Relaxed structures from a DFT study of SiHI adsorbed on Si-terminated C54-TiSi2(111)

They can include metastable forms and reference structures, such as a clean host or a free molecule. Learned potentials proposed many of the starting structures, and made any amorphous part.

A slab (HISi49Ti24), relaxed in rev-vdW-DF2 with the first 30 atoms held:
75
Lattice="11.8869 0 0 -3.2621 11.4608 0 0 0 22.5" pbc="T T F"
Si 0.07 2.651 6
Si 6.014 2.651 6
Si 2.945 6.471 6
Si 8.889 6.471 6
Si -0.123 10.292 6
Si 5.82 10.292 6
Si 3.042 1.896 6.934
Si 8.986 1.896 6.934
Si -0.026 5.716 6.934
Si 5.917 5.716 6.934
Si 2.849 9.536 6.934
Si 8.792 9.536 6.934
Ti 5.072 0.384 7.256
Ti 11.016 0.384 7.256
Ti 2.004 4.204 7.256
Ti 7.947 4.204 7.256
Ti -1.065 8.024 7.256
Ti 4.879 8.024 7.256
Ti -0.968 3.448 8.19
Ti 4.975 3.448 8.19
Ti 1.907 7.269 8.19
Ti 7.85 7.269 8.19
Ti -1.162 11.089 8.19
Ti 4.782 11.089 8.19
Si 1.062 1.936 8.512
Si 7.005 1.936 8.512
Si 3.937 5.757 8.512
Si 9.88 5.757 8.512
Si 0.868 9.577 8.512
Si 6.812 9.577 8.512
Si 4.002 1.214 9.452
Si 9.936 1.233 9.45
Si 0.927 5.03 9.459
Si 6.864 5.033 9.453
Si -2.14 8.846 9.458
Si 3.802 8.847 9.459
Si 2.923 3.452 9.743
Si 8.857 3.46 9.716
Si -0.144 7.273 9.73
Si 5.786 7.267 9.729
Si 2.736 11.096 9.734
Si 8.66 11.097 9.731
Si 5.892 2.695 10.538
Si 2.822 6.515 10.541
Si 8.763 6.514 10.54
Si -0.213 10.341 10.519
Si 5.697 10.347 10.534
Si -0.036 2.702 10.598
Ti 2.019 1.169 11.114
Ti 7.941 1.188 11.134
Ti -1.086 5.012 11.118
Ti 4.868 4.998 11.13
Ti 1.803 8.82 11.137
Ti 7.734 8.815 11.103
Ti 4.931 0.458 11.886
Ti 10.889 0.455 11.931
Ti 1.853 4.257 11.903
Ti 7.8 4.267 11.886
Ti -1.196 8.076 11.898
Ti 4.734 8.091 11.901
Si 9.776 2.77 12.229
Si 3.782 2.74 12.3
Si 0.75 6.562 12.256
Si 6.687 6.573 12.258
Si -2.359 10.324 12.304
Si 3.617 10.397 12.274
Si 6.126 2.626 12.894
Si 3.082 6.419 12.901
Si 9.017 6.445 12.901
Si 0.002 10.259 12.872
Si 5.954 10.257 12.892
Si 0.192 2.619 13.016
Si 0.298 0.396 14.163
H 1.675 0.672 14.688
I 7.661 11.27 16.248

A slab (HISi49Ti24), relaxed in rev-vdW-DF2 with the first 30 atoms held:
75
Lattice="11.8869 0 0 -3.2621 11.4608 0 0 0 22.5" pbc="T T F"
Si 0.07 2.651 6
Si 6.014 2.651 6
Si 2.945 6.471 6
Si 8.889 6.471 6
Si -0.123 10.292 6
Si 5.82 10.292 6
Si 3.042 1.896 6.934
Si 8.986 1.896 6.934
Si -0.026 5.716 6.934
Si 5.917 5.716 6.934
Si 2.849 9.536 6.934
Si 8.792 9.536 6.934
Ti 5.072 0.384 7.256
Ti 11.016 0.384 7.256
Ti 2.004 4.204 7.256
Ti 7.947 4.204 7.256
Ti -1.065 8.024 7.256
Ti 4.879 8.024 7.256
Ti -0.968 3.448 8.19
Ti 4.975 3.448 8.19
Ti 1.907 7.269 8.19
Ti 7.85 7.269 8.19
Ti -1.162 11.089 8.19
Ti 4.782 11.089 8.19
Si 1.062 1.936 8.512
Si 7.005 1.936 8.512
Si 3.937 5.757 8.512
Si 9.88 5.757 8.512
Si 0.868 9.577 8.512
Si 6.812 9.577 8.512
Si 3.978 1.234 9.433
Si 9.94 1.211 9.456
Si 0.921 5.032 9.457
Si 6.869 5.03 9.46
Si -2.148 8.848 9.454
Si 3.808 8.85 9.459
Si 2.919 3.465 9.734
Si 8.862 3.453 9.732
Si -0.153 7.276 9.73
Si 5.801 7.276 9.741
Si 2.72 11.088 9.716
Si 8.675 11.095 9.728
Si -0.057 2.705 10.539
Si 5.892 2.689 10.537
Si 2.83 6.511 10.539
Si 8.76 6.518 10.543
Si 5.72 10.346 10.53
Si -0.226 10.361 10.578
Ti 1.978 1.19 11.12
Ti 7.939 1.178 11.125
Ti -1.082 5.005 11.126
Ti 4.862 4.994 11.139
Ti 1.795 8.809 11.105
Ti 7.748 8.826 11.143
Ti 4.947 0.444 11.895
Ti 10.881 0.45 11.891
Ti 1.855 4.269 11.896
Ti 7.806 4.263 11.899
Ti -1.217 8.071 11.906
Ti 4.74 8.088 11.902
Si -2.293 10.407 12.245
Si 3.599 10.373 12.242
Si 3.789 2.737 12.254
Si 9.75 2.748 12.27
Si 0.741 6.564 12.252
Si 6.684 6.564 12.264
Si 0.201 2.609 12.897
Si 6.13 2.624 12.893
Si 9.019 6.417 12.907
Si 3.065 6.451 12.901
Si 0.023 10.099 12.948
Si 5.922 10.275 12.892
Si 1.583 11.41 14.338
H 4.136 0.755 15.392
I 2.621 9.634 15.765

A slab (HISi49Ti24), relaxed in rev-vdW-DF2 with the first 30 atoms held:
75
Lattice="11.8869 0 0 -3.2621 11.4608 0 0 0 22.5" pbc="T T F"
Si 0.07 2.651 6
Si 6.014 2.651 6
Si 2.945 6.471 6
Si 8.889 6.471 6
Si -0.123 10.292 6
Si 5.82 10.292 6
Si 3.042 1.896 6.934
Si 8.986 1.896 6.934
Si -0.026 5.716 6.934
Si 5.917 5.716 6.934
Si 2.849 9.536 6.934
Si 8.792 9.536 6.934
Ti 5.072 0.384 7.256
Ti 11.016 0.384 7.256
Ti 2.004 4.204 7.256
Ti 7.947 4.204 7.256
Ti -1.065 8.024 7.256
Ti 4.879 8.024 7.256
Ti -0.968 3.448 8.19
Ti 4.975 3.448 8.19
Ti 1.907 7.269 8.19
Ti 7.85 7.269 8.19
Ti -1.162 11.089 8.19
Ti 4.782 11.089 8.19
Si 1.062 1.936 8.512
Si 7.005 1.936 8.512
Si 3.937 5.757 8.512
Si 9.88 5.757 8.512
Si 0.868 9.577 8.512
Si 6.812 9.577 8.512
Si 3.973 1.238 9.438
Si -2.133 8.846 9.45
Si 3.801 8.846 9.449
Si 9.948 1.214 9.475
Si 0.921 5.028 9.452
Si 6.873 5.032 9.459
Si 8.881 3.442 9.741
Si 2.918 3.468 9.728
Si -0.158 7.265 9.72
Si 5.798 7.274 9.728
Si 2.695 11.115 9.71
Si 8.678 11.087 9.736
Si -0.054 2.691 10.54
Si 2.819 6.511 10.541
Si 8.768 6.513 10.537
Si -0.247 10.354 10.539
Si 5.901 2.69 10.595
Si 5.736 10.367 10.561
Ti 1.994 1.186 11.141
Ti -1.075 4.999 11.125
Ti 4.862 5.025 11.126
Ti 1.77 8.805 11.09
Ti 7.757 8.819 11.106
Ti 7.935 1.183 11.228
Ti 10.888 0.448 11.899
Ti 1.857 4.262 11.889
Ti 7.845 4.321 11.858
Ti -1.198 8.086 11.888
Ti 4.767 8.055 11.905
Ti 4.922 0.43 11.963
Si 3.671 10.282 12.046
Si 0.756 6.564 12.249
Si 3.824 2.763 12.263
Si 9.736 2.753 12.319
Si 6.712 6.574 12.257
Si -2.329 10.382 12.267
Si 0.186 2.622 12.897
Si 3.088 6.422 12.903
Si 9.05 6.448 12.902
Si 0.003 10.213 12.894
Si 6.014 10.199 12.944
Si 6.125 2.873 13.004
Si 6.918 0.666 13.625
H 5.374 0.154 13.801
I 7.495 0.455 16.029

A slab (HISi49Ti24), relaxed in rev-vdW-DF2 with the first 30 atoms held:
75
Lattice="11.8869 0 0 -3.2621 11.4608 0 0 0 22.5" pbc="T T F"
Si 0.07 2.651 6
Si 6.014 2.651 6
Si 2.945 6.471 6
Si 8.889 6.471 6
Si -0.123 10.292 6
Si 5.82 10.292 6
Si 3.042 1.896 6.934
Si 8.986 1.896 6.934
Si -0.026 5.716 6.934
Si 5.917 5.716 6.934
Si 2.849 9.536 6.934
Si 8.792 9.536 6.934
Ti 5.072 0.384 7.256
Ti 11.016 0.384 7.256
Ti 2.004 4.204 7.256
Ti 7.947 4.204 7.256
Ti -1.065 8.024 7.256
Ti 4.879 8.024 7.256
Ti -0.968 3.448 8.19
Ti 4.975 3.448 8.19
Ti 1.907 7.269 8.19
Ti 7.85 7.269 8.19
Ti -1.162 11.089 8.19
Ti 4.782 11.089 8.19
Si 1.062 1.936 8.512
Si 7.005 1.936 8.512
Si 3.937 5.757 8.512
Si 9.88 5.757 8.512
Si 0.868 9.577 8.512
Si 6.812 9.577 8.512
Si -2.157 8.874 9.438
Si 3.994 1.207 9.458
Si 9.935 1.212 9.457
Si 0.936 5.027 9.459
Si 6.858 5.023 9.456
Si 3.802 8.857 9.456
Si 2.927 3.453 9.737
Si 8.855 3.451 9.73
Si -0.172 7.262 9.709
Si 5.802 7.28 9.731
Si 2.725 11.1 9.73
Si 8.665 11.108 9.732
Si -0.047 2.694 10.543
Si 5.883 2.696 10.546
Si 2.866 6.538 10.521
Si 8.767 6.524 10.54
Si -0.253 10.331 10.537
Si 5.698 10.343 10.542
Ti 1.99 1.18 11.135
Ti 7.935 1.187 11.125
Ti -1.086 4.994 11.103
Ti 4.865 5.004 11.146
Ti 1.801 8.82 11.127
Ti 7.746 8.826 11.146
Ti 4.927 0.445 11.897
Ti 10.869 0.452 11.899
Ti 1.872 4.266 11.898
Ti 7.797 4.268 11.903
Ti -1.208 8.094 11.891
Ti 4.732 8.105 11.885
Si 0.734 6.551 12.245
Si 3.813 2.743 12.267
Si 9.753 2.754 12.254
Si 6.684 6.591 12.261
Si -2.326 10.392 12.26
Si 3.61 10.397 12.272
Si 0.195 2.636 12.904
Si 6.149 2.606 12.909
Si 8.99 6.407 12.893
Si 3.058 6.454 12.888
Si -0.002 10.261 12.906
Si 5.946 10.261 12.902
Si -0.786 7.104 14.175
H -0.798 5.746 14.815
I -0.173 8.579 16.118
